Relaxed surfaces of AlCu17P9 (I-4m2)

Miller indices refer to the conventional cell with roughly a = 11.7 Å, c = 5.5 Å. A slab's termination, or an adsorbate's site, needn't be the most stable one. Unless it was free, the lattice is the bulk crystal's, which may come from another functional.

A (301) slab (4 Al, 68 Cu and 36 P atoms), relaxed in r2SCAN with the first 44 atoms held:
108
Lattice="11.6321 0 0 5.7951 10.0857 0 0 0 26.1464" pbc="T T F"
Cu 3.872 2.241 10.941
Cu 13.564 5.561 10.998
Cu 11.58 8.99 10.998
Cu 7.76 2.16 11.056
Cu 11.632 2.288 11.061
Cu 9.757 5.647 11.065
Cu 5.739 5.652 11.056
Cu 7.779 8.946 11.061
P 3.884 0.003 11.821
P 1.937 3.367 11.821
P 5.816 3.366 11.822
P 9.695 3.365 11.823
P 7.748 6.729 11.823
P 15.501 6.78 11.804
P 13.601 10.062 11.804
P 17.39 10.064 11.802
P 11.627 6.729 11.877
Cu 1.847 1.069 12.554
Cu 5.922 1.051 12.579
Cu 9.7 1.107 12.6
Cu 11.632 4.507 12.627
Cu 3.862 4.611 12.579
Cu 9.703 7.841 12.627
Al 13.564 7.85 12.614
Cu 5.793 7.859 12.6
Cu 7.77 4.497 12.741
Cu 3.884 2.248 13.405
Cu 0.009 0.005 14.109
Cu 7.769 0.052 14.229
Cu 9.7 3.326 14.166
Cu 5.894 3.411 14.232
Cu 13.507 3.417 14.224
Cu 3.916 6.71 14.229
Cu 7.716 6.754 14.166
Cu 9.692 10.01 14.224
P 1.953 1.13 14.989
P 5.831 1.129 14.99
P 9.706 1.131 14.988
P 3.884 4.493 14.99
P 7.763 4.493 15.044
P 11.637 4.544 14.972
P 9.738 7.827 14.972
P 13.526 7.828 14.969
P 5.816 7.852 14.988
Cu 11.747 6.798 7.389
Cu 7.818 4.525 7.987
Cu 9.729 1.171 8.206
P 9.777 5.658 8.221
Cu 5.863 7.853 8.206
P 15.552 9 8.227
Cu 5.846 1.129 8.316
Cu 3.891 4.506 8.316
Cu 11.7 4.481 8.298
Cu 9.714 7.913 8.298
P 13.609 5.647 8.5
P 11.676 8.986 8.5
P 3.886 2.249 8.601
P 7.782 2.295 8.597
P 5.867 5.604 8.597
Cu 13.639 7.894 8.561
P 11.677 2.247 8.681
P 7.766 9.005 8.681
Cu 3.832 0.077 9.393
Cu 1.976 3.285 9.393
Cu 5.782 3.346 9.393
Cu 9.771 3.396 9.392
Cu 7.813 6.78 9.392
Al 17.375 10.055 9.443
Cu 7.867 0.067 9.452
Cu 3.977 6.787 9.452
Cu 11.6 6.713 9.708
Cu 7.743 4.481 10.386
Cu 7.773 2.297 15.942
Cu 11.609 2.434 15.919
Cu 5.865 5.595 15.942
Al 9.697 5.612 15.884
Cu 13.544 5.634 15.872
Cu 7.894 8.853 15.919
Cu 11.633 8.936 15.872
Cu 15.353 8.885 15.899
Cu 3.895 2.254 16.001
Cu 0.023 0.014 16.396
Cu 5.86 1.083 17.292
Cu 3.858 4.541 17.292
Cu 1.965 1.137 17.405
Cu 9.7 1.102 17.4
Cu 11.692 4.495 17.407
Cu 5.788 7.861 17.4
Cu 9.722 7.899 17.407
Cu 13.565 7.85 17.422
P 7.8 2.195 18.323
P 11.648 2.242 18.317
Cu 9.66 3.403 18.265
P 9.71 5.62 18.28
P 13.576 5.62 18.269
P 5.79 5.669 18.323
Cu 7.763 6.68 18.265
P 7.747 8.982 18.317
P 11.636 8.972 18.269
P 15.506 8.974 18.324
P 3.922 2.27 18.39
Cu 3.912 0.028 18.493
Cu 1.973 3.378 18.493
Al 5.917 3.425 18.549
Cu 11.631 6.732 18.517
Cu 15.492 6.734 18.543
Cu 13.557 10.078 18.543
Cu 0.014 0.008 18.831

A (301) slab (4 Al, 68 Cu and 36 P atoms), relaxed in r2SCAN with the first 45 atoms held:
108
Lattice="11.6321 0 0 5.7951 10.0857 0 0 0 26.1074" pbc="T T F"
P 9.679 1.115 11.119
P 5.8 1.166 11.101
P 3.901 4.448 11.101
P 7.689 4.45 11.098
P 11.611 4.474 11.117
P 5.789 7.837 11.119
P 9.664 7.838 11.117
P 13.543 7.838 11.118
P 1.926 1.115 11.173
Al 3.863 2.236 11.91
Cu 7.725 2.245 11.897
Cu 11.634 2.227 11.923
Cu 9.573 5.541 11.851
Cu 13.649 5.523 11.876
Cu 5.795 5.579 11.897
Cu 7.727 8.978 11.923
Cu 11.588 9.083 11.876
Cu 15.497 8.969 12.037
Cu 11.611 6.72 12.702
Cu 7.735 4.477 13.405
Cu 5.848 1.096 13.525
Cu 9.648 1.14 13.463
Cu 11.623 4.396 13.521
Cu 3.863 4.524 13.525
Cu 5.795 7.797 13.463
Cu 9.602 7.888 13.521
Cu 13.62 7.883 13.529
P 3.826 2.214 14.266
P 7.748 2.238 14.285
P 11.669 2.213 14.268
P 5.801 5.603 14.285
P 9.679 5.602 14.286
P 13.558 5.601 14.287
P 7.732 9.016 14.268
P 11.611 8.965 14.287
P 15.49 8.965 14.341
Cu 5.71 3.305 15.019
Cu 9.785 3.287 15.044
Cu 7.725 6.847 15.044
Al 0 0 15.078
Cu 3.861 0.009 15.065
Cu 1.932 3.343 15.065
Cu 15.495 6.742 15.091
Cu 13.566 10.076 15.091
Cu 11.634 6.733 15.205
Cu 15.485 8.962 7.318
Cu 7.736 2.232 7.427
P 5.79 3.351 7.444
Cu 5.789 5.595 7.427
Cu 3.872 2.241 7.735
Cu 11.595 2.252 7.684
Cu 13.533 5.566 7.66
Cu 7.729 8.932 7.684
Cu 11.568 8.961 7.66
P 15.467 6.714 7.757
P 13.527 10.066 7.757
P 17.406 10.074 7.848
P 13.544 3.343 7.882
P 9.638 3.382 7.937
P 7.734 6.672 7.937
P 11.605 6.716 7.862
P 9.646 10.078 7.882
Cu 5.839 1.189 8.724
Cu 9.606 1.17 8.686
Al 7.601 4.399 8.733
Cu 3.94 4.471 8.724
Cu 11.5 4.547 8.683
Cu 5.8 7.746 8.686
Cu 9.672 7.706 8.683
Cu 13.518 7.823 8.714
Cu 1.941 1.123 8.796
Cu 15.526 8.985 9.723
Cu 0.13 0.075 10.227
Cu 7.611 0.055 10.163
Cu 13.503 3.422 10.206
Cu 3.84 6.572 10.163
Cu 11.602 6.715 10.181
Cu 9.694 10.004 10.206
Cu 9.705 3.33 10.306
Cu 7.722 6.756 10.306
Cu 7.8 4.514 15.735
Cu 3.879 2.245 16.447
Cu 13.566 5.493 16.596
Cu 11.521 9.026 16.596
Cu 7.565 2.298 16.737
Cu 11.616 2.31 16.677
Cu 5.761 5.415 16.737
Cu 9.725 5.628 16.748
Cu 7.79 8.921 16.677
P 7.685 0.041 17.478
Cu 9.638 1.078 17.482
P 9.626 3.369 17.495
P 3.864 6.643 17.478
P 7.717 6.668 17.495
Cu 5.736 7.819 17.482
P 17.361 10.047 17.45
P 11.64 6.737 17.629
Cu 1.845 1.068 17.729
P 13.523 3.318 17.722
P 9.614 10.072 17.722
Al 13.634 7.89 17.827
Cu 5.76 1.088 17.882
Cu 3.813 4.453 17.882
Cu 11.603 4.482 17.864
Cu 9.667 7.827 17.864
P 5.743 3.323 18.128
Cu 7.716 4.466 18.182
Cu 3.755 2.173 18.788

A (211) slab (3 Al, 51 Cu and 27 P atoms), relaxed in r2SCAN with the first 27 atoms held:
81
Lattice="8.6825 0 0 -2.5879 11.3405 0 0 0 24.9859" pbc="T T F"
Cu 6.957 5.604 10.844
Cu 6.095 9.305 10.919
P 0.832 0.228 11.187
P -0.012 3.922 11.19
P -0.855 7.752 11.196
Cu 1.722 2.374 11.505
Cu 0.823 6.045 11.507
Cu -0.077 10.019 11.477
Cu 1.753 8.347 11.825
Cu 4.299 2.962 12.127
Cu 2.662 10.615 12.147
Cu 3.553 6.697 12.157
P 6.126 1.392 12.418
P 5.244 5.165 12.505
P 4.362 8.942 12.455
Al 6.957 3.569 12.769
Cu 6.095 7.333 12.784
Cu 5.232 11.146 12.753
Cu 1.708 0.381 13.317
Cu 0.933 4.176 13.41
Cu -0.047 7.924 13.454
P 2.616 2.572 13.711
P 1.753 6.35 13.714
P 0.891 10.131 13.712
Cu 4.446 1.016 13.949
Cu 3.51 4.764 14.032
Cu 2.683 8.536 14.142
P 1.484 4.269 7.017
P 0.077 7.797 7.346
P 1.773 0.43 7.371
Cu 0.234 2.352 7.597
Cu -0.492 5.466 7.704
Cu 2.682 2.433 7.833
Cu 1.742 6.385 7.855
Cu 3.515 4.75 8.108
Cu 0.239 9.924 8.074
P 6.843 1.532 8.19
Cu 5.221 3.064 8.527
P 6.033 5.259 8.501
Cu 4.555 6.954 8.733
P 5.31 9.111 8.693
Cu 3.704 10.762 8.742
Cu -1.673 7.519 8.759
Al 0.029 0.08 8.918
Cu 7.505 3.542 9.27
Cu 1.339 4.095 9.394
Cu 0.904 8.042 9.52
Cu 2.682 0.59 9.606
P 2.662 6.476 9.931
P 1.748 10.294 9.861
P 3.469 2.773 9.966
Cu 5.282 1.19 10.234
Cu 3.551 8.728 10.172
Cu 4.485 4.901 10.399
Cu 5.195 9.093 14.609
Cu 6.943 1.536 14.676
P 7.785 3.813 14.977
P 6.929 7.539 14.956
P 6.037 11.276 14.975
Cu 0.658 2.177 15.335
Cu 0.007 6.013 15.311
Cu -0.88 9.665 15.298
Cu 2.938 1.545 15.66
Cu 5.748 3.409 15.784
Cu 2.527 6.499 15.898
Cu 1.529 10.462 15.963
Cu 4.079 10.847 16.116
P 5.192 1.209 16.415
P 4.317 5.016 16.399
P 3.583 8.675 16.402
Al 5.335 7.108 16.667
Cu 1.107 0.242 16.895
Cu 0.268 4.047 16.901
Cu -0.868 7.717 17.112
Cu 1.528 8.33 17.286
Cu 4.026 2.926 17.396
P 0.782 6.183 17.541
P 1.772 2.377 17.61
Cu 2.436 4.671 17.638
P -0.147 9.861 17.571
Cu 3.329 0.597 17.892

A (411) slab (5 Al, 85 Cu and 45 P atoms), relaxed in r2SCAN with the first 45 atoms held:
135
Lattice="11.6321 0 0 1.9736 12.7223 0 0 0 26.2852" pbc="T T F"
Cu 7.769 4.768 11.239
Cu 3.962 4.702 11.324
Cu 11.576 4.695 11.318
P 3.9 7.101 11.49
P 7.774 7.099 11.489
P 11.653 7.1 11.49
Cu 7.684 9.507 11.627
Cu 11.759 9.53 11.647
Cu 3.905 9.481 11.681
Cu 5.785 1.448 12.093
Cu 1.984 1.506 12.142
P 1.953 3.842 12.328
P 9.706 3.789 12.323
P 5.832 3.856 12.38
Cu 9.699 6.083 12.533
Cu 5.837 6.195 12.553
Cu 1.975 6.233 12.662
Cu 9.721 8.577 12.745
Cu 5.846 10.924 12.868
Cu 1.974 10.908 12.996
Cu 9.734 11.032 12.959
P 7.806 0.61 13.14
P 11.595 0.608 13.138
P 3.884 0.589 13.162
Cu 11.63 2.942 13.363
Cu 3.907 2.966 13.383
Al 7.769 2.954 13.373
Cu 7.712 7.649 13.829
Cu 3.905 7.723 13.75
Cu 11.731 7.657 13.835
P 3.911 10.053 14
P 7.79 10.054 14.001
P 11.668 10.055 14.002
Cu 3.82 12.461 14.139
Cu 11.674 12.435 14.193
Cu 7.896 12.484 14.158
Cu 1.921 4.402 14.604
Cu 9.753 4.461 14.653
P 5.842 6.743 14.834
P 9.721 6.797 14.839
P 1.968 6.811 14.891
Cu 5.835 9.037 15.045
Cu 1.974 9.15 15.065
Cu 9.744 9.187 15.173
Cu 5.858 11.531 15.256
P 11.37 10.747 7.059
P 3.909 10.897 7.176
P 7.811 10.877 7.22
Cu 11.655 8.573 7.546
Cu 3.67 8.668 7.64
Cu 5.726 0.293 7.756
P 1.847 7.242 7.816
Cu 1.86 10.367 7.815
Cu 5.779 2.845 7.92
P 9.707 7.415 7.979
Cu 12.134 12.597 7.958
P 5.766 7.516 8.06
Cu 9.525 9.76 8.143
Al 5.864 9.935 8.065
Cu 1.866 4.979 8.212
Cu 3.863 6.357 8.309
Cu 9.573 5.214 8.462
Cu 5.945 5.278 8.632
P 7.732 3.986 8.724
P 3.92 4.087 8.823
Cu 7.701 1.734 9.042
Cu 11.603 1.866 9.024
P 11.565 4.143 8.967
Cu 3.868 1.8 9.067
Cu 11.574 6.522 9.088
Cu 7.75 6.93 9.065
Cu 11.595 10.657 9.427
Cu 3.909 11.238 9.462
Cu 7.792 11.165 9.583
Cu 1.454 8.577 9.666
P 1.914 0.892 9.788
P 9.651 0.953 9.792
P 5.785 0.832 9.873
Cu 1.943 3.255 10.015
Cu 9.604 3.255 10.024
Cu 5.927 3.288 10.263
Cu 2.156 6.361 10.27
Cu 9.729 7.918 10.277
Cu 5.786 7.936 10.392
P 9.686 10.338 10.639
P 5.797 10.36 10.604
P 2.036 10.471 10.705
Al 11.549 0.077 10.864
Cu 5.788 12.677 10.896
Cu 9.753 12.661 10.883
Cu 11.672 1.21 15.437
Cu 7.791 1.18 15.469
Cu 4.046 1.292 15.459
P 11.661 3.545 15.606
P 3.89 3.557 15.603
P 7.723 3.584 15.619
Al 3.902 5.894 15.989
Cu 7.747 5.93 15.985
Cu 11.718 5.981 16.061
Cu 11.706 10.671 16.23
Cu 3.927 10.548 16.401
Cu 7.848 10.552 16.404
P 2.036 0.173 16.476
P 5.842 0.151 16.586
Cu 9.648 2.747 16.608
P 9.742 0.343 16.741
Cu 1.99 3.059 16.791
Cu 5.788 3.144 16.795
Cu 9.715 7.173 17.132
Cu 2.027 12.016 17.186
Cu 9.797 11.974 17.214
Cu 5.87 7.26 17.291
P 5.867 9.643 17.436
P 2.002 9.774 17.413
P 9.794 9.694 17.526
Cu 5.868 11.914 17.678
Cu 3.844 8.569 17.845
Cu 11.542 4.024 17.94
Al 11.793 8.532 17.877
Cu 7.839 8.612 17.92
Cu 7.734 1.646 18.072
Cu 11.491 1.615 18.106
Cu 7.822 4.072 18.065
P 3.869 6.396 18.301
P 7.761 6.394 18.335
Cu 2.558 1.165 18.373
Cu 5.112 1.236 18.353
P 11.676 6.329 18.43
Cu 2.032 5.143 18.528
Cu 3.854 3.397 18.569
Cu 5.697 5.14 18.639
Cu 9.709 5.307 18.845
P 9.671 2.954 18.981
P 1.633 2.969 19.21
P 6.075 2.991 19.271

A (301) slab (3 Al, 51 Cu and 27 P atoms), relaxed in r2SCAN with the first 27 atoms held:
81
Lattice="11.6321 0 0 5.7951 10.0857 0 0 0 22.9397" pbc="T T F"
Cu 11.599 6.713 10.238
Cu 13.511 3.376 10.295
Cu 9.658 10.033 10.295
Cu 0.057 0.033 10.361
Cu 7.67 0.038 10.353
Cu 9.711 3.332 10.357
Cu 3.855 6.631 10.353
Cu 7.727 6.76 10.357
P 9.679 1.115 11.119
P 5.8 1.166 11.101
P 3.901 4.448 11.101
P 7.689 4.45 11.098
P 11.611 4.474 11.117
P 5.789 7.837 11.119
P 9.664 7.838 11.117
P 13.543 7.838 11.118
P 1.926 1.115 11.173
Al 3.863 2.236 11.91
Cu 7.725 2.245 11.897
Cu 11.634 2.227 11.923
Cu 9.573 5.541 11.851
Cu 13.649 5.523 11.876
Cu 5.795 5.579 11.897
Cu 7.727 8.978 11.923
Cu 11.588 9.083 11.876
Cu 15.497 8.969 12.037
Cu 11.611 6.72 12.702
Cu 15.466 8.951 7.294
Cu 7.72 2.218 7.437
P 5.778 3.344 7.437
Cu 5.769 5.588 7.437
Cu 11.575 2.241 7.706
Cu 13.519 5.546 7.721
Cu 7.71 8.92 7.706
Cu 11.544 8.959 7.721
Cu 3.863 2.236 7.765
P 11.583 6.704 7.91
P 15.458 6.713 7.85
P 13.521 10.059 7.85
P 17.379 10.058 7.907
P 13.529 3.327 7.955
P 9.616 3.375 7.975
P 7.717 6.656 7.975
P 9.624 10.073 7.955
Cu 9.585 1.173 8.711
Cu 11.467 4.538 8.71
Cu 5.792 7.726 8.711
Cu 9.648 7.682 8.71
Cu 13.497 7.811 8.694
Cu 1.902 1.101 8.819
Cu 5.847 1.165 8.753
Al 7.559 4.375 8.76
Cu 3.924 4.49 8.753
Cu 15.495 8.968 9.686
Cu 7.125 4.123 13.245
Cu 9.545 1.165 13.429
Cu 5.765 7.695 13.429
Cu 5.823 1.138 13.5
Cu 3.887 4.482 13.5
Cu 13.584 7.862 13.546
Cu 11.382 4.503 13.586
Cu 9.575 7.625 13.586
Cu 13.461 3.303 14.242
Cu 9.57 10.026 14.242
P 3.732 2.16 14.316
P 11.488 2.283 14.311
P 13.445 5.596 14.298
P 7.703 8.823 14.311
P 11.55 8.87 14.298
P 15.465 8.95 14.437
Al 0.05 0.029 14.483
Cu 9.536 3.337 14.624
Cu 7.644 6.606 14.624
P 7.605 2.22 14.699
P 5.713 5.488 14.699
Cu 15.441 6.677 14.668
Cu 13.482 10.062 14.668
Cu 5.558 3.217 14.966
P 9.622 5.569 14.999
Cu 11.574 6.698 15.122
Cu 7.624 4.412 15.597

A (301) slab (3 Al, 51 Cu and 27 P atoms), relaxed in r2SCAN with the first 37 atoms held:
81
Lattice="11.6321 0 0 5.7951 10.0857 0 0 0 22.9397" pbc="T T F"
Cu 7.624 4.412 6.093
Cu 11.574 6.698 6.568
Cu 5.558 3.217 6.724
P 9.622 5.569 6.691
P 7.605 2.22 6.991
P 5.713 5.488 6.991
Cu 15.441 6.677 7.021
Cu 13.482 10.062 7.021
Cu 9.536 3.337 7.066
Cu 7.644 6.606 7.066
Al 0.05 0.029 7.207
P 15.465 8.95 7.253
P 3.732 2.16 7.374
P 11.488 2.283 7.379
Cu 13.461 3.303 7.448
P 13.445 5.596 7.392
P 7.703 8.823 7.379
P 11.55 8.87 7.392
Cu 9.57 10.026 7.448
Cu 11.382 4.503 8.104
Cu 9.575 7.625 8.104
Cu 13.584 7.862 8.144
Cu 5.823 1.138 8.189
Cu 3.887 4.482 8.189
Cu 9.545 1.165 8.26
Cu 5.765 7.695 8.26
Cu 7.125 4.123 8.444
Cu 11.611 6.72 8.988
Cu 15.497 8.969 9.652
Al 3.863 2.236 9.78
Cu 7.725 2.245 9.793
Cu 11.634 2.227 9.767
Cu 9.573 5.541 9.839
Cu 13.649 5.523 9.814
Cu 5.795 5.579 9.793
Cu 7.727 8.978 9.767
Cu 11.588 9.083 9.814
P 11.589 4.495 10.546
P 9.672 7.809 10.546
P 1.927 1.115 10.572
P 9.641 1.099 10.584
P 5.805 1.163 10.623
P 3.9 4.454 10.623
P 7.702 4.457 10.574
P 5.756 7.812 10.584
P 13.572 7.855 10.602
Cu 9.722 3.314 11.339
Cu 7.717 6.779 11.339
Cu 0.101 0.059 11.448
Cu 13.477 3.417 11.464
Cu 11.64 6.736 11.494
Cu 9.677 9.983 11.464
Cu 7.561 0.015 11.57
Cu 3.78 6.548 11.57
Cu 15.495 8.968 11.959
Cu 1.92 1.111 12.917
Al 7.547 4.368 12.918
Cu 5.817 1.198 12.989
Cu 9.568 1.155 12.987
Cu 3.937 4.447 12.989
Cu 11.461 4.542 12.973
Cu 5.769 7.721 12.987
Cu 9.648 7.675 12.973
Cu 13.513 7.821 13.039
P 9.607 3.372 13.708
P 7.71 6.65 13.708
P 13.522 3.322 13.795
P 11.579 6.701 13.81
P 9.617 10.07 13.795
P 17.382 10.06 13.837
Cu 3.85 2.228 14.018
Cu 11.56 2.244 13.991
Cu 13.516 5.543 13.969
P 15.459 6.696 13.977
Cu 7.705 8.905 13.991
Cu 11.539 8.958 13.969
P 13.507 10.068 13.977
Cu 7.724 2.232 14.288
P 5.776 3.343 14.272
Cu 5.783 5.585 14.288
Cu 15.47 8.953 14.371

A (301) slab with H2O added as an adsorbate (3 Al, 51 Cu, 2 H, 1 O and 27 P atoms), relaxed in r2SCAN with the first 44 atoms held:
84
Lattice="11.6321 0 0 5.7951 10.0857 0 0 0 22.9397" pbc="T T F"
Cu 15.466 8.951 6.044
Cu 7.72 2.218 6.187
P 5.778 3.344 6.187
Cu 5.769 5.588 6.187
Cu 3.863 2.236 6.515
Cu 11.575 2.241 6.456
Cu 13.519 5.546 6.471
Cu 7.71 8.92 6.456
Cu 11.544 8.959 6.471
P 15.458 6.713 6.6
P 13.521 10.059 6.6
P 13.529 3.327 6.705
P 9.616 3.375 6.725
P 7.717 6.656 6.725
P 11.583 6.704 6.66
P 9.624 10.073 6.705
P 17.379 10.058 6.657
Cu 13.497 7.811 7.444
Cu 5.847 1.165 7.503
Cu 9.585 1.173 7.461
Al 7.559 4.375 7.51
Cu 3.924 4.49 7.503
Cu 11.467 4.538 7.46
Cu 5.792 7.726 7.461
Cu 9.648 7.682 7.46
Cu 1.902 1.101 7.569
Cu 15.495 8.968 8.436
Cu 13.511 3.376 9.045
Cu 11.599 6.713 8.988
Cu 9.658 10.033 9.045
Cu 0.057 0.033 9.111
Cu 7.67 0.038 9.103
Cu 9.711 3.332 9.107
Cu 3.855 6.631 9.103
Cu 7.727 6.76 9.107
P 7.689 4.45 9.848
P 1.926 1.115 9.923
P 9.679 1.115 9.869
P 5.8 1.166 9.851
P 3.901 4.448 9.851
P 11.611 4.474 9.867
P 5.789 7.837 9.869
P 9.664 7.838 9.867
P 13.543 7.838 9.868
Cu 7.801 2.127 10.65
Cu 11.652 2.232 10.712
Cu 5.73 5.705 10.655
Cu 7.74 8.992 10.712
Al 3.849 2.227 10.793
Cu 13.696 5.436 10.813
Cu 11.534 9.169 10.815
Cu 9.491 5.493 10.877
Cu 15.479 8.959 10.912
Cu 11.669 6.754 11.253
Cu 6.588 3.811 11.759
Cu 9.657 1.113 12.197
Cu 5.777 7.821 12.197
Cu 5.826 1.239 12.25
Cu 3.973 4.434 12.251
Cu 11.538 4.509 12.281
Cu 9.657 7.759 12.281
Cu 13.558 7.848 12.351
P 11.592 2.244 13.042
P 7.721 8.937 13.043
Cu 13.537 3.324 13.076
Cu 9.627 10.083 13.074
P 13.518 5.602 13.195
P 11.592 8.931 13.196
P 15.496 8.969 13.248
P 3.788 2.193 13.266
P 7.675 2.264 13.328
Cu 9.669 3.305 13.325
P 5.787 5.53 13.319
P 9.639 5.58 13.341
Cu 7.682 6.741 13.33
Cu 7.722 0.025 13.373
Cu 3.868 6.685 13.371
Al 0.064 0.038 13.682
Cu 11.57 6.697 13.715
Cu 5.611 3.25 13.906
Cu 7.703 4.46 13.968
O 0.392 0.231 15.611
H 12.088 1.176 15.823
H 7.044 9.915 15.824

A (301) slab with H2O added as an adsorbate (3 Al, 51 Cu, 2 H, 1 O and 27 P atoms), relaxed in r2SCAN with the first 44 atoms held:
84
Lattice="11.6321 0 0 5.7951 10.0857 0 0 0 22.9397" pbc="T T F"
Cu 15.466 8.951 6.044
Cu 7.72 2.218 6.187
P 5.778 3.344 6.187
Cu 5.769 5.588 6.187
Cu 3.863 2.236 6.515
Cu 11.575 2.241 6.456
Cu 13.519 5.546 6.471
Cu 7.71 8.92 6.456
Cu 11.544 8.959 6.471
P 15.458 6.713 6.6
P 13.521 10.059 6.6
P 13.529 3.327 6.705
P 9.616 3.375 6.725
P 7.717 6.656 6.725
P 11.583 6.704 6.66
P 9.624 10.073 6.705
P 17.379 10.058 6.657
Cu 13.497 7.811 7.444
Cu 5.847 1.165 7.503
Cu 9.585 1.173 7.461
Al 7.559 4.375 7.51
Cu 3.924 4.49 7.503
Cu 11.467 4.538 7.46
Cu 5.792 7.726 7.461
Cu 9.648 7.682 7.46
Cu 1.902 1.101 7.569
Cu 15.495 8.968 8.436
Cu 13.511 3.376 9.045
Cu 11.599 6.713 8.988
Cu 9.658 10.033 9.045
Cu 0.057 0.033 9.111
Cu 7.67 0.038 9.103
Cu 9.711 3.332 9.107
Cu 3.855 6.631 9.103
Cu 7.727 6.76 9.107
P 7.689 4.45 9.848
P 1.926 1.115 9.923
P 9.679 1.115 9.869
P 5.8 1.166 9.851
P 3.901 4.448 9.851
P 11.611 4.474 9.867
P 5.789 7.837 9.869
P 9.664 7.838 9.867
P 13.543 7.838 9.868
Cu 7.809 2.143 10.649
Al 3.852 2.229 10.729
Cu 5.745 5.705 10.659
Cu 11.667 2.228 10.785
Cu 13.693 5.439 10.797
Cu 7.742 9.006 10.784
Cu 11.533 9.173 10.821
Cu 9.494 5.505 10.852
Cu 15.52 8.985 10.951
Cu 11.675 6.758 11.255
Cu 6.401 3.703 11.705
Cu 9.647 1.179 12.179
Cu 5.812 7.778 12.185
Cu 5.815 1.208 12.29
Cu 3.93 4.463 12.283
Cu 11.53 4.504 12.256
Cu 9.654 7.769 12.26
Cu 13.58 7.867 12.311
P 3.775 2.194 13.134
Cu 13.532 3.346 13.077
Cu 9.64 10.078 13.113
P 7.726 2.26 13.172
P 11.606 2.28 13.164
P 5.795 5.556 13.201
P 13.513 5.626 13.177
P 7.757 8.926 13.161
P 11.604 8.929 13.207
P 9.641 5.583 13.296
P 15.481 8.964 13.321
Al 0.057 0.034 13.359
Cu 7.73 0.028 13.38
Cu 9.705 3.317 13.434
Cu 3.869 6.697 13.392
Cu 7.703 6.755 13.404
Cu 11.566 6.699 13.71
Cu 7.684 4.443 13.781
Cu 5.555 3.284 13.969
H 4.929 1.866 16.014
O 5.602 2.557 15.984
H 6.445 2.093 16.055

A (301) slab with NH3 added as an adsorbate (3 Al, 51 Cu, 3 H, 1 N and 27 P atoms), relaxed in r2SCAN with the first 44 atoms held:
85
Lattice="11.6321 0 0 5.7951 10.0857 0 0 0 22.9397" pbc="T T F"
Cu 15.466 8.951 6.044
Cu 7.72 2.218 6.187
P 5.778 3.344 6.187
Cu 5.769 5.588 6.187
Cu 3.863 2.236 6.515
Cu 11.575 2.241 6.456
Cu 13.519 5.546 6.471
Cu 7.71 8.92 6.456
Cu 11.544 8.959 6.471
P 15.458 6.713 6.6
P 13.521 10.059 6.6
P 13.529 3.327 6.705
P 9.616 3.375 6.725
P 7.717 6.656 6.725
P 11.583 6.704 6.66
P 9.624 10.073 6.705
P 17.379 10.058 6.657
Cu 13.497 7.811 7.444
Cu 5.847 1.165 7.503
Cu 9.585 1.173 7.461
Al 7.559 4.375 7.51
Cu 3.924 4.49 7.503
Cu 11.467 4.538 7.46
Cu 5.792 7.726 7.461
Cu 9.648 7.682 7.46
Cu 1.902 1.101 7.569
Cu 15.495 8.968 8.436
Cu 13.511 3.376 9.045
Cu 11.599 6.713 8.988
Cu 9.658 10.033 9.045
Cu 0.057 0.033 9.111
Cu 7.67 0.038 9.103
Cu 9.711 3.332 9.107
Cu 3.855 6.631 9.103
Cu 7.727 6.76 9.107
P 7.689 4.45 9.848
P 1.926 1.115 9.923
P 9.679 1.115 9.869
P 5.8 1.166 9.851
P 3.901 4.448 9.851
P 11.611 4.474 9.867
P 5.789 7.837 9.869
P 9.664 7.838 9.867
P 13.543 7.838 9.868
Cu 7.803 2.127 10.656
Cu 11.654 2.229 10.708
Cu 5.731 5.706 10.656
Cu 7.738 8.994 10.708
Al 3.851 2.229 10.791
Cu 13.698 5.435 10.82
Cu 11.537 9.169 10.82
Cu 9.486 5.49 10.885
Cu 15.468 8.952 10.901
Cu 11.662 6.749 11.252
Cu 6.596 3.818 11.768
Cu 9.674 1.106 12.2
Cu 5.826 1.246 12.249
Cu 3.983 4.431 12.249
Cu 5.779 7.837 12.2
Cu 11.545 4.507 12.285
Cu 9.659 7.765 12.285
Cu 13.553 7.844 12.346
P 11.6 2.242 13.032
P 7.723 8.941 13.032
Cu 3.835 0.001 13.084
Cu 1.911 3.325 13.084
P 13.521 5.601 13.204
P 11.593 8.933 13.204
P 15.487 8.963 13.228
P 3.795 2.196 13.267
P 7.68 2.263 13.34
Cu 9.673 3.303 13.321
P 5.789 5.532 13.34
P 9.644 5.581 13.339
Cu 7.683 6.741 13.321
Cu 7.721 0.026 13.36
Cu 3.869 6.682 13.36
Al 0.065 0.038 13.687
Cu 11.573 6.698 13.714
Cu 5.617 3.251 13.91
Cu 7.712 4.463 13.973
N 0.13 0.075 15.69
H 0.971 0.562 15.993
H 10.96 0.562 16.082
H 5.948 9.223 16.082
